Relaxed structures: P4/nmm BiOCl(001) on R-3m CdCl2(0001)

5 cells of BiOCl(001) on 6 of CdCl2(0001), with [100] along [1-210]; the film is strained by +2.5% and −1.4% in the plane and −0.5% along its normal. The learned potential PET-MAD placed the film on the substrate, for up to three pairs of terminations. DFT then relaxed up to 6 Å on each side of the interface, with the rest of the substrate held and the rest of the film rigid, and the same atoms of each slab alone.

The interface (30 Bi, 24 Cd, 78 Cl and 30 O atoms), relaxed in r2SCAN+rVV10:
162
Lattice="3.8401 0 0 0 19.9539 0 0 0 57.6" pbc="T T F"
Cl 1.917 1.107 7.168
Cl 3.837 4.432 7.168
Cl 1.917 7.758 7.168
Cl 3.837 11.084 7.168
Cl 1.917 14.409 7.168
Cl 3.837 17.735 7.168
Cd 3.838 -0.001 8.611
Cd 1.918 3.325 8.611
Cd 3.838 6.651 8.611
Cd 1.918 9.976 8.611
Cd 3.838 13.302 8.611
Cd 1.918 16.627 8.611
Cl 3.838 2.217 10.047
Cl 1.918 5.542 10.047
Cl 3.838 8.868 10.047
Cl 1.918 12.194 10.047
Cl 3.838 15.519 10.047
Cl 1.918 18.845 10.047
Cl 0 0 13.009
Cl 1.92 3.326 13.009
Cl 0 6.651 13.009
Cl 1.92 9.977 13.009
Cl 0 13.303 13.009
Cl 1.92 16.628 13.009
Cd 0 2.217 14.448
Cd 1.92 5.543 14.448
Cd 0 8.868 14.448
Cd 1.92 12.194 14.448
Cd 0 15.52 14.448
Cd 1.92 18.845 14.448
Cl 1.92 1.109 15.888
Cl 0 4.434 15.888
Cl 1.92 7.76 15.888
Cl 0 11.086 15.888
Cl 1.92 14.411 15.888
Cl 0 17.737 15.888
Cl 0 2.217 18.801
Cl 1.92 5.543 18.801
Cl 0 8.868 18.801
Cl 1.92 12.194 18.801
Cl 0 15.52 18.801
Cl 1.92 18.845 18.801
Cd 1.92 1.109 20.24
Cd 0 4.434 20.24
Cd 1.92 7.76 20.24
Cd 0 11.086 20.24
Cd 1.92 14.411 20.24
Cd 0 17.737 20.24
Cl 0 0 21.68
Cl 1.92 3.326 21.68
Cl 0 6.651 21.68
Cl 1.92 9.977 21.68
Cl 0 13.303 21.68
Cl 1.92 16.628 21.68
Cl 1.93 1.154 24.525
Cl 0.001 17.714 24.498
Cl 1.928 14.36 24.611
Cl 0 4.481 24.687
Cl 1.928 7.776 24.822
Cl 3.838 11.033 24.788
Cd 1.936 16.628 25.946
Cd 3.836 19.946 25.901
Cd 1.936 3.303 26.064
Cd 3.833 13.32 26.095
Cd 3.833 6.639 26.229
Cd 1.934 9.987 26.281
Cl 1.898 18.853 27.331
Cl 0.034 2.136 27.443
Cl 0.034 15.591 27.431
Cl 1.895 5.451 27.599
Cl 1.893 12.283 27.585
Cl 0.033 8.855 27.707
Cl 2.642 2.893 30.61
Cl 2.685 6.89 30.624
Cl 2.682 10.827 30.619
Cl 2.644 14.825 30.607
Cl 2.7 18.834 30.631
Bi 0.749 0.881 31.961
Bi 0.754 4.87 31.961
Bi 0.746 8.859 31.957
Bi 0.753 12.848 31.961
Bi 0.748 16.837 31.962
O 2.67 0.88 33.217
O 0.746 2.876 33.182
O 2.67 4.868 33.218
O 0.752 6.862 33.186
O 2.673 8.859 33.226
O 0.752 10.856 33.187
O 2.669 12.848 33.218
O 0.747 14.841 33.183
O 2.67 16.836 33.218
O 0.754 18.836 33.183
Bi 2.669 2.878 34.447
Bi 2.671 6.868 34.446
Bi 2.671 10.85 34.447
Bi 2.669 14.839 34.447
Bi 2.67 18.836 34.445
Cl 0.75 0.877 35.768
Cl 0.75 4.868 35.768
Cl 0.75 8.859 35.768
Cl 0.75 12.85 35.768
Cl 0.75 16.84 35.768
Cl 2.674 2.872 37.934
Cl 2.674 6.862 37.934
Cl 2.674 10.853 37.934
Cl 2.674 14.844 37.934
Cl 2.674 18.835 37.934
Bi 0.754 0.877 39.257
Bi 0.754 4.867 39.257
Bi 0.754 8.858 39.257
Bi 0.754 12.849 39.257
Bi 0.754 16.84 39.257
O 2.674 0.877 40.525
O 0.751 2.871 40.493
O 2.674 4.868 40.525
O 0.751 6.862 40.493
O 2.674 8.858 40.525
O 0.751 10.853 40.493
O 2.674 12.849 40.525
O 0.751 14.844 40.493
O 2.674 16.84 40.525
O 0.751 18.834 40.493
Bi 2.671 2.873 41.761
Bi 2.671 6.863 41.761
Bi 2.671 10.854 41.761
Bi 2.671 14.845 41.761
Bi 2.671 18.836 41.761
Cl 0.75 0.877 43.084
Cl 0.75 4.868 43.084
Cl 0.75 8.859 43.084
Cl 0.75 12.85 43.084
Cl 0.75 16.84 43.084
Cl 2.674 2.872 45.249
Cl 2.674 6.862 45.249
Cl 2.674 10.853 45.249
Cl 2.674 14.844 45.249
Cl 2.674 18.835 45.249
Bi 0.747 0.882 46.577
Bi 0.747 4.873 46.577
Bi 0.747 8.864 46.577
Bi 0.747 12.855 46.577
Bi 0.747 16.846 46.577
O 2.665 0.88 47.837
O 0.747 2.875 47.799
O 2.665 4.871 47.837
O 0.747 6.866 47.799
O 2.665 8.861 47.837
O 0.747 10.857 47.799
O 2.665 12.852 47.837
O 0.747 14.847 47.799
O 2.665 16.843 47.837
O 0.747 18.838 47.799
Bi 2.664 2.87 49.062
Bi 2.664 6.86 49.062
Bi 2.664 10.851 49.062
Bi 2.664 14.842 49.062
Bi 2.664 18.833 49.062
Cl 0.745 0.886 50.432
Cl 0.745 4.877 50.432
Cl 0.745 8.867 50.432
Cl 0.745 12.858 50.432
Cl 0.745 16.849 50.432

The strained slab of P4/nmm BiOCl(001) alone (30 Bi, 30 Cl and 30 O atoms), relaxed in r2SCAN+rVV10:
90
Lattice="3.8401 0 0 0 19.9539 0 0 0 33.6" pbc="T T F"
Cl 2.669 2.874 6.881
Cl 2.672 6.864 6.876
Cl 2.672 10.858 6.88
Cl 2.67 14.848 6.878
Cl 2.672 18.84 6.879
Bi 0.747 0.874 8.246
Bi 0.749 4.864 8.244
Bi 0.749 8.854 8.244
Bi 0.748 12.846 8.246
Bi 0.748 16.837 8.244
O 2.67 0.877 9.509
O 0.751 2.875 9.472
O 2.672 4.867 9.509
O 0.752 6.864 9.47
O 2.672 8.856 9.507
O 0.751 10.855 9.47
O 2.672 12.848 9.509
O 0.75 14.847 9.471
O 2.671 16.84 9.508
O 0.751 18.836 9.473
Bi 2.671 2.876 10.733
Bi 2.671 6.866 10.732
Bi 2.671 10.856 10.73
Bi 2.67 14.848 10.731
Bi 2.67 18.839 10.732
Cl 0.752 0.873 12.061
Cl 0.752 4.864 12.061
Cl 0.752 8.854 12.061
Cl 0.752 12.845 12.061
Cl 0.752 16.836 12.061
Cl 2.676 2.867 14.226
Cl 2.676 6.858 14.226
Cl 2.676 10.849 14.226
Cl 2.676 14.839 14.226
Cl 2.676 18.83 14.226
Bi 0.756 0.872 15.55
Bi 0.756 4.863 15.55
Bi 0.756 8.854 15.55
Bi 0.756 12.844 15.55
Bi 0.756 16.835 15.55
O 2.676 0.873 16.818
O 0.753 2.867 16.785
O 2.676 4.863 16.818
O 0.753 6.858 16.785
O 2.676 8.854 16.818
O 0.753 10.848 16.785
O 2.676 12.845 16.818
O 0.753 14.839 16.785
O 2.676 16.836 16.818
O 0.753 18.83 16.785
Bi 2.673 2.868 18.053
Bi 2.673 6.859 18.053
Bi 2.673 10.85 18.053
Bi 2.673 14.84 18.053
Bi 2.673 18.831 18.053
Cl 0.752 0.873 19.376
Cl 0.752 4.864 19.376
Cl 0.752 8.854 19.376
Cl 0.752 12.845 19.376
Cl 0.752 16.836 19.376
Cl 2.676 2.867 21.542
Cl 2.676 6.858 21.542
Cl 2.676 10.849 21.542
Cl 2.676 14.839 21.542
Cl 2.676 18.83 21.542
Bi 0.749 0.878 22.869
Bi 0.749 4.869 22.869
Bi 0.749 8.859 22.869
Bi 0.749 12.85 22.869
Bi 0.749 16.841 22.869
O 2.667 0.875 24.13
O 0.749 2.871 24.091
O 2.667 4.866 24.13
O 0.749 6.861 24.091
O 2.667 8.857 24.13
O 0.749 10.852 24.091
O 2.667 12.848 24.13
O 0.749 14.843 24.091
O 2.667 16.838 24.13
O 0.749 18.834 24.091
Bi 2.666 2.865 25.355
Bi 2.666 6.856 25.355
Bi 2.666 10.847 25.355
Bi 2.666 14.838 25.355
Bi 2.666 18.828 25.355
Cl 0.747 0.882 26.724
Cl 0.747 4.872 26.724
Cl 0.747 8.863 26.724
Cl 0.747 12.854 26.724
Cl 0.747 16.845 26.724
